Relaxed surfaces of CdZn3O4 (P21)

Miller indices refer to the conventional cell with roughly a = 5.8 Å, b = 5.3 Å, c = 6.7 Å, beta = 90.3°. A slab's termination, or an adsorbate's site, needn't be the most stable one. Unless it was free, the lattice is the bulk crystal's, which may come from another functional.

A (001) slab (4 Cd, 16 O and 12 Zn atoms), relaxed in r2SCAN:
32
Lattice="5.2835 0 0 0 5.7854 0 0 0 26.368" pbc="T T F"
O 3.315 0.526 7.092
Zn 5.12 0.742 7.48
O 0.695 2.401 7.469
Zn 2.526 2.131 7.617
Cd 2.653 5.207 8.835
O 0.439 5.273 8.833
Zn 0.008 3.371 8.992
O 3.329 3.153 9.054
Cd 0.017 0.533 10.724
O 3.068 0.515 10.736
O 0.668 2.634 10.723
Zn 2.637 2.439 10.774
Zn 0.001 3.402 12.41
O 3.295 3.4 12.372
Zn 2.638 5.272 12.351
O 0.67 5.242 12.504
O 3.312 0.543 13.864
Zn 5.28 0.514 14.017
O 0.653 2.385 13.996
Zn 2.643 2.383 13.958
O 3.31 3.151 15.645
Zn 5.279 3.347 15.594
O 0.427 5.271 15.632
Cd 2.659 5.252 15.644
O 0.687 2.632 17.314
Zn 2.65 2.415 17.376
O 3.08 0.512 17.535
Cd 0.011 0.579 17.533
Zn 5.168 3.654 18.751
O 3.337 3.385 18.899
Zn 2.479 5.043 18.888
O 0.673 5.26 19.276

A (001) slab (4 Cd, 16 O and 12 Zn atoms), relaxed in r2SCAN:
32
Lattice="5.2835 0 0 0 5.7854 0 0 0 26.0337" pbc="T T F"
O 3.08 0.497 7.171
Cd 5.199 0.606 7.22
O 0.687 2.579 7.28
Zn 2.505 2.24 7.596
Zn 2.632 5.257 8.767
Zn 0.009 3.398 8.897
O 3.302 3.402 8.923
O 0.665 5.245 8.924
O 3.305 0.549 10.31
Zn 5.278 0.508 10.45
O 0.652 2.38 10.52
Zn 2.638 2.382 10.529
Zn 0 3.326 12.13
O 0.434 5.246 12.052
Cd 2.666 5.272 12.106
O 3.309 3.172 12.19
O 0.667 2.613 13.844
Cd 0.024 0.513 13.928
Zn 2.642 2.459 13.904
O 3.076 0.539 13.982
O 3.293 3.405 15.514
Zn 5.28 3.404 15.505
Zn 2.636 5.277 15.583
O 0.663 5.237 15.724
O 3.306 0.54 17.109
O 0.66 2.383 17.11
Zn 2.65 2.387 17.136
Zn 5.274 0.529 17.266
Zn 5.146 3.545 18.437
O 3.329 3.206 18.754
Cd 2.557 5.179 18.814
O 0.438 5.288 18.863

A (102) slab (8 Cd, 32 O and 24 Zn atoms), relaxed in r2SCAN:
64
Lattice="5.2835 0 0 0 13.3599 0 0 0 24.2655" pbc="T T F"
O 3.287 1.878 7.145
O 3.041 8.365 7.339
O 3.314 11.487 7.291
Cd 5.139 8.384 7.456
Zn 5.074 1.79 7.596
O 3.314 5.034 7.58
Zn 5.106 11.666 7.699
Zn 5.134 4.973 7.89
Cd 2.653 0.027 7.978
O 0.456 0.063 8.093
Zn 2.646 3.346 8.185
Zn 2.649 6.707 8.205
Zn 2.643 9.996 8.286
O 0.676 3.305 8.363
O 0.682 6.613 8.368
O 0.675 10.136 8.446
O 3.33 3.143 10.112
O 3.333 6.864 10.109
O 3.308 10.041 10.224
O 3.079 13.35 10.229
Cd 0.008 0.004 10.292
Zn 5.281 3.298 10.288
Zn 0.003 6.77 10.254
Zn 5.279 9.995 10.334
Cd 2.693 5.012 11.039
O 0.46 5.038 11.051
Zn 2.66 8.393 11.095
Zn 2.656 11.668 11.125
Zn 2.664 1.65 11.182
O 0.676 8.354 11.191
O 0.692 1.801 11.311
O 0.686 11.554 11.283
O 3.334 8.22 12.954
O 3.328 11.827 12.983
O 3.317 1.667 13.074
Zn 0.022 8.371 13.084
Zn 0.014 11.713 13.141
Zn 0.018 1.628 13.17
Cd 0.052 5.009 13.227
O 3.101 4.983 13.215
Zn 2.637 0.027 13.931
Zn 2.645 3.251 14.012
Zn 2.64 6.723 13.977
O 0.437 10.031 14.037
Cd 2.65 10.017 13.974
O 0.666 13.34 14.041
O 0.692 3.157 14.157
O 0.689 6.878 14.154
O 3.316 13.245 15.82
O 3.324 3.408 15.897
O 3.317 6.716 15.903
Zn 0.001 0.025 15.98
Zn 0.008 3.314 16.061
Zn 0.004 6.675 16.08
O 3.098 9.959 16.173
Cd 0.011 9.995 16.288
Zn 2.492 5.048 16.375
Zn 2.464 11.715 16.567
O 0.672 4.988 16.686
Zn 2.432 8.232 16.669
Cd 2.497 1.638 16.809
O 0.399 1.656 16.926
O 0.673 11.895 16.974
O 0.645 8.144 17.12

A (100) slab (4 Cd, 16 O and 12 Zn atoms), relaxed in r2SCAN with the first 16 atoms held:
32
Lattice="5.2835 0 0 0 6.6786 0 0 0 24.1298" pbc="T T F"
O 0.423 0.952 10.037
O 0.661 4.024 10.03
Cd 2.647 0.89 10.062
Zn 2.625 4.144 10.079
Zn 5.267 2.534 11.105
O 3.065 5.727 11.147
Cd 0.005 5.789 11.122
O 3.303 2.655 11.154
O 0.637 2.518 12.975
Zn 2.629 2.559 12.99
Zn 2.626 5.798 13.062
O 0.648 5.827 13.219
O 3.29 0.852 13.751
Zn 5.268 0.881 13.907
Zn 5.271 4.119 13.979
O 3.279 4.161 13.994
O 0.649 2.518 7.273
O 0.657 5.827 7.45
Zn 2.484 2.529 7.509
Zn 2.505 5.822 7.577
O 3.319 0.846 7.916
Zn 0.024 0.866 8.032
Zn 0.025 4.134 8.113
O 3.3 4.16 8.168
O 0.445 0.903 15.836
O 0.684 4.054 15.832
Cd 2.645 0.873 15.908
Zn 2.647 4.156 15.94
Zn 5.068 2.539 16.521
Cd 5.142 5.766 16.837
O 3.281 2.64 16.932
O 3.042 5.735 16.954

A (10-1) slab (6 Cd, 24 O and 18 Zn atoms), relaxed in r2SCAN with the first 16 atoms held:
48
Lattice="5.2835 0 0 0 8.8359 0 0 0 26.818" pbc="T T F"
O 3.279 0.917 11.601
Zn 5.271 0.896 11.563
Zn 2.626 2.765 11.969
O 0.648 2.684 12.106
Zn 5.267 6.628 12.725
O 3.303 6.686 12.841
O 0.661 8.458 12.888
Zn 2.625 8.516 13.004
O 3.29 3.623 13.624
Zn 5.268 3.543 13.761
O 0.637 5.391 14.128
Zn 2.629 5.412 14.166
O 3.065 0.177 14.847
Cd 0.005 0.24 14.869
Cd 2.647 2.28 15.233
O 0.423 2.343 15.255
O 3.301 4.791 7.375
Zn 5.146 4.928 7.572
O 0.665 6.606 7.746
Zn 2.515 6.407 7.891
O 3.289 1.571 8.37
O 0.658 3.387 8.439
Zn 2.638 3.36 8.498
Zn 5.127 1.664 8.575
O 3.294 7.43 9.328
Zn 5.264 7.389 9.38
Zn 2.638 0.407 9.745
O 0.649 0.381 9.761
O 3.058 3.913 10.427
Cd 0.002 4.026 10.504
Cd 2.654 6.006 10.888
O 0.422 6.129 10.872
Zn 5.27 5.918 15.939
O 3.276 5.919 15.984
Zn 2.611 7.754 16.301
O 0.641 7.701 16.474
Zn 5.276 2.834 17.126
O 3.316 2.925 17.219
O 0.654 4.666 17.312
Zn 2.616 4.745 17.477
O 3.297 8.584 18.004
Zn 2.493 1.474 18.114
Zn 5.272 8.556 18.206
O 0.654 1.518 18.347
Cd 5.174 5.447 19.176
O 3.052 5.264 19.285
Cd 2.496 7.285 19.568
O 0.384 7.433 19.744

A (101) slab (6 Cd, 24 O and 18 Zn atoms), relaxed in r2SCAN with the first 19 atoms held:
48
Lattice="5.2835 0 0 0 8.836 0 0 0 26.9815" pbc="T T F"
O 0.661 6.461 11.046
Zn 2.625 6.585 11.005
O 3.29 2.712 11.563
Zn 5.268 2.836 11.662
Zn 2.626 0.952 12.177
O 0.648 1.076 12.276
Zn 5.267 6.039 12.834
O 3.303 6.163 12.793
O 0.423 4.144 13.063
Cd 2.647 4.113 13.122
O 3.279 0.324 13.953
Zn 5.271 0.284 13.969
Zn 2.629 7.293 14.242
O 0.637 7.252 14.258
O 3.065 3.432 15.148
Cd 0.005 3.463 15.089
O 0.661 1.413 15.419
Zn 2.625 1.537 15.377
O 3.29 6.5 15.936
O 3.313 7.64 7.282
Zn 5.133 7.592 7.659
O 0.684 5.951 7.946
Zn 2.537 6.135 8.058
O 3.294 2.439 8.343
O 0.436 0.363 8.602
Cd 2.654 0.414 8.564
Zn 5.102 2.179 8.678
O 3.299 5.313 9.648
Zn 5.278 5.257 9.614
Zn 2.637 3.443 9.832
O 0.657 3.404 9.894
O 3.048 8.5 10.703
Cd 5.277 8.514 10.708
Zn 5.267 6.63 16.045
Zn 2.595 4.778 16.487
O 0.637 4.873 16.653
Zn 5.277 0.953 17.229
O 3.311 1.063 17.163
O 0.41 7.899 17.503
Cd 2.633 7.87 17.576
Zn 2.476 2.403 18.218
O 3.295 4.133 18.286
Zn 5.274 4.035 18.415
O 0.651 2.232 18.487
Zn 2.454 5.388 19.506
Cd 5.181 7.044 19.451
O 3.062 7.16 19.574
O 0.648 5.121 19.869

A (30-2) slab (14 Cd, 56 O and 42 Zn atoms), relaxed in r2SCAN:
112
Lattice="5.2835 0 0 0 23.1366 0 0 0 24.757" pbc="T T F"
O 3.32 2.313 7.24
O 0.655 20.994 7.154
O 3.093 7.409 7.276
Cd 5.224 7.553 7.37
O 0.467 9.621 7.377
O 3.316 19.126 7.431
O 0.667 4.196 7.47
Cd 2.595 9.471 7.489
O 0.677 15.402 7.543
Zn 2.464 20.775 7.523
Zn 5.137 2.511 7.621
O 3.325 13.525 7.553
Zn 5.149 19.359 7.609
Zn 2.503 3.935 7.687
Zn 5.173 13.713 7.734
Zn 2.521 15.208 7.72
Cd 2.668 1 8.823
Cd 0.012 22.173 8.846
O 0.443 1.174 8.905
O 0.678 12.417 8.92
O 3.074 21.994 8.904
Zn 0.015 10.562 8.998
Zn 2.644 12.465 9.022
O 3.313 16.447 8.97
Zn 0.001 16.452 9.028
O 0.657 18.315 9.046
Zn 2.638 18.275 9.036
Zn 2.655 6.762 9.058
O 3.328 10.648 9.149
Zn 0.005 4.929 9.166
O 3.311 4.896 9.189
O 0.694 6.75 9.261
O 3.318 7.909 10.539
O 0.672 3.774 10.613
Zn 2.626 21.136 10.644
Zn 5.272 1.94 10.689
O 3.303 1.97 10.732
Zn 2.639 3.808 10.714
Zn 0.007 7.891 10.705
O 0.657 9.763 10.745
O 0.431 15.503 10.734
O 3.283 19.252 10.69
Zn 5.276 19.255 10.68
O 0.643 21.126 10.735
Zn 2.648 9.757 10.774
Cd 0.018 13.349 10.804
O 3.074 13.275 10.796
Cd 2.656 15.413 10.796
O 3.303 22.283 12.089
O 0.677 18.221 12.195
Zn 5.281 22.246 12.227
O 0.653 0.987 12.286
Zn 2.648 1.005 12.306
Cd 2.673 6.8 12.305
O 0.45 6.908 12.349
Zn 2.646 18.315 12.324
O 3.092 4.659 12.408
Zn 0.004 16.389 12.433
Cd 0.031 4.767 12.452
Zn 0.006 10.562 12.451
O 3.295 10.58 12.471
Zn 2.639 12.458 12.53
O 3.319 16.482 12.562
O 0.661 12.42 12.668
Zn 0.006 1.81 13.983
O 3.299 1.804 14.012
Zn 5.281 7.759 14.043
O 0.661 9.597 14.025
O 3.285 13.577 14.022
O 3.073 19.2 14.023
Cd 0.014 19.291 13.961
O 0.432 21.428 13.961
Cd 2.66 21.355 13.953
Zn 2.649 3.676 14.052
O 3.313 7.793 14.144
Zn 2.63 9.627 14.068
Zn 5.268 13.567 14.113
Zn 2.634 15.448 14.077
O 0.641 15.451 14.066
O 0.676 3.658 14.218
O 3.336 4.817 15.496
O 0.686 0.919 15.608
Zn 2.647 6.638 15.591
O 0.669 6.671 15.568
Zn 0.013 4.804 15.699
O 3.298 16.388 15.711
Zn 5.28 16.428 15.721
Zn 2.643 18.251 15.729
Zn 0.003 22.239 15.735
Zn 2.656 1.005 15.759
O 0.672 18.256 15.787
O 3.32 22.286 15.837
O 3.084 10.393 15.852
Cd 0.026 10.567 15.934
Cd 2.653 12.531 15.911
O 0.432 12.709 15.853
Zn 5.162 19.496 17.037
Zn 2.531 20.991 17.023
Zn 5.144 7.631 17.07
Zn 2.495 9.056 17.136
Zn 2.508 15.345 17.148
Zn 5.105 13.928 17.234
O 3.319 19.302 17.214
O 0.684 21.178 17.204
Cd 5.237 2.096 17.268
O 3.308 7.37 17.287
O 0.674 15.577 17.326
O 3.109 1.946 17.38
Cd 2.582 4.014 17.387
O 0.451 4.158 17.481
O 0.679 9.254 17.517
O 3.297 13.709 17.603

A (10-1) slab (12 Cd, 48 O and 36 Zn atoms), relaxed in r2SCAN:
96
Lattice="5.2835 0 0 0 17.6717 0 0 0 27.9069" pbc="T T F"
O 3.043 7.728 7.054
Cd 5.154 7.885 7.238
Cd 2.556 9.707 7.647
O 0.435 9.899 7.551
O 3.31 4.825 8.536
O 3.318 13.664 8.451
Zn 2.646 6.617 8.597
Zn 5.168 13.802 8.671
Zn 5.147 4.871 8.755
O 0.673 6.592 8.809
O 0.673 15.498 8.806
Zn 2.521 15.288 8.946
Zn 5.279 10.468 9.342
O 3.294 1.595 9.476
O 3.312 10.513 9.503
O 0.681 3.374 9.597
Zn 2.656 3.392 9.621
O 0.671 12.3 9.58
Zn 5.127 1.659 9.714
Zn 2.637 12.331 9.677
O 3.309 7.504 10.316
O 3.307 16.286 10.397
Zn 5.279 7.454 10.496
Zn 5.277 16.236 10.466
Zn 2.639 0.417 10.836
O 0.652 9.284 10.848
O 0.658 0.384 10.888
Zn 2.647 9.269 10.889
O 3.086 3.946 11.537
Cd 0.021 4.058 11.649
Cd 0.016 12.846 11.613
O 3.075 12.791 11.562
Cd 2.692 6.068 11.851
O 0.45 6.173 11.931
O 0.432 14.97 11.947
Cd 2.659 14.892 11.972
O 3.294 0.917 12.693
Zn 5.275 0.896 12.703
Zn 0.008 9.741 12.686
O 3.296 9.755 12.714
Zn 2.651 2.766 13.031
Zn 2.642 11.6 13.053
O 0.672 2.685 13.201
O 0.67 11.528 13.215
Zn 0.002 6.648 13.799
Zn 0.009 15.451 13.802
O 3.313 6.671 13.881
O 3.331 15.537 13.928
O 0.671 8.473 14.026
O 0.689 17.279 13.978
Zn 2.643 8.496 14.108
Zn 2.651 17.365 14.104
O 3.312 3.616 14.692
O 3.314 12.458 14.706
Zn 0 3.544 14.854
Zn 0.009 12.378 14.876
O 0.654 5.389 15.193
Zn 2.65 5.403 15.221
O 0.652 14.226 15.214
Zn 2.633 14.248 15.204
Cd 0.017 0.251 15.935
O 3.074 0.174 15.96
O 3.092 8.971 15.975
Cd 0.051 9.076 16.056
Cd 2.658 2.298 16.294
O 0.434 2.353 16.345
Cd 2.663 11.086 16.258
O 0.444 11.198 16.37
Zn 0.005 5.874 17.018
O 3.3 14.76 17.019
O 3.294 5.86 17.058
Zn 5.281 14.726 17.071
Zn 2.637 7.69 17.411
Zn 2.635 16.579 17.441
O 0.665 16.529 17.51
O 0.667 7.64 17.591
Zn 5.279 2.813 18.23
Zn 2.486 13.485 18.193
O 3.313 2.844 18.327
Zn 0.015 11.751 18.286
O 3.323 11.77 18.31
O 0.671 4.631 18.404
O 0.652 13.549 18.431
Zn 2.638 4.676 18.565
Zn 5.162 17.528 18.961
O 3.315 8.552 19.098
O 3.315 17.318 19.101
Zn 2.526 1.341 19.236
Zn 2.505 10.273 19.152
Zn 0.004 8.527 19.31
O 0.668 10.319 19.371
O 0.677 1.48 19.456
Cd 5.198 5.437 20.26
O 3.077 5.245 20.356
Cd 2.513 7.259 20.669
O 0.401 7.415 20.853

A (101) slab (12 Cd, 48 O and 36 Zn atoms), relaxed in r2SCAN:
96
Lattice="5.2835 0 0 0 17.6721 0 0 0 27.8036" pbc="T T F"
O 3.302 1.42 7.305
Zn 5.125 1.187 7.59
O 0.658 17.172 7.671
Zn 2.485 17.493 7.843
O 3.046 4.679 8.234
Cd 5.15 4.636 8.349
Cd 5.188 13.627 8.32
O 3.08 13.752 8.272
Zn 2.641 2.825 8.47
O 0.666 2.643 8.567
O 0.676 11.672 8.605
Zn 2.479 12.069 8.839
O 3.327 7.677 9.271
O 3.316 16.617 9.355
Zn 5.283 16.643 9.431
Zn 2.653 5.926 9.655
Zn 5.138 7.712 9.674
O 0.677 5.997 9.83
Zn 2.636 14.848 9.827
O 0.666 14.888 9.957
O 3.325 2.401 10.334
Zn 0.004 11.13 10.326
Zn 0.002 2.242 10.419
O 3.324 11.269 10.361
O 0.452 9.238 10.637
Cd 2.66 9.201 10.593
O 0.452 0.37 10.766
Cd 2.681 0.406 10.878
O 3.302 5.357 11.529
Zn 5.281 5.289 11.59
Zn 0 14.119 11.649
O 3.292 14.189 11.612
O 0.668 3.441 11.835
Zn 2.66 3.509 11.8
O 0.655 12.251 11.875
Zn 2.64 12.323 11.886
O 3.075 8.531 12.682
Cd 0.009 8.576 12.688
Cd 0.034 17.306 12.785
Zn 2.65 6.631 12.89
O 3.091 17.281 12.853
O 0.676 6.51 12.953
O 0.675 15.251 13.101
Zn 2.644 15.382 13.051
O 3.312 2.696 13.501
O 3.324 11.539 13.548
Zn 0.005 2.816 13.603
Zn 0.012 11.684 13.666
Zn 2.654 9.776 14.138
Zn 2.647 0.973 14.201
O 0.67 1.092 14.302
O 0.682 9.921 14.256
O 3.317 6.209 14.702
Zn 0.002 6.078 14.753
Zn 0.008 14.829 14.913
O 3.318 14.95 14.85
O 0.449 4.179 14.951
Cd 2.676 4.154 15.019
O 0.433 12.929 15.121
Cd 2.65 12.884 15.116
Zn 5.282 9.137 15.917
O 3.297 9.209 15.929
Zn 0.019 0.279 16.003
O 3.31 0.347 15.969
O 0.651 7.271 16.192
Zn 2.642 7.341 16.155
Zn 2.639 16.171 16.214
O 0.66 16.103 16.274
Cd 0.039 3.382 16.925
O 3.094 3.418 17.038
O 3.094 12.222 17.167
Cd 0.018 12.259 17.211
Zn 2.643 1.547 17.385
O 0.682 10.191 17.442
O 0.684 1.387 17.47
Zn 2.645 10.331 17.477
O 3.308 6.573 17.847
Zn 5.278 6.612 17.976
O 3.319 15.463 17.973
Zn 2.496 13.748 18.129
Zn 0.011 15.534 18.149
O 0.675 4.843 18.448
Zn 2.641 4.817 18.372
O 0.686 13.783 18.533
Zn 5.121 9.391 18.965
O 3.307 1.145 19.236
O 3.318 9.788 19.199
Zn 5.283 0.963 19.333
O 0.438 7.708 19.532
Cd 2.546 7.833 19.483
Cd 2.508 16.824 19.455
O 0.404 16.781 19.57
Zn 5.127 3.967 19.961
O 3.3 4.288 20.133
Zn 2.483 2.601 20.214
O 0.661 2.368 20.498
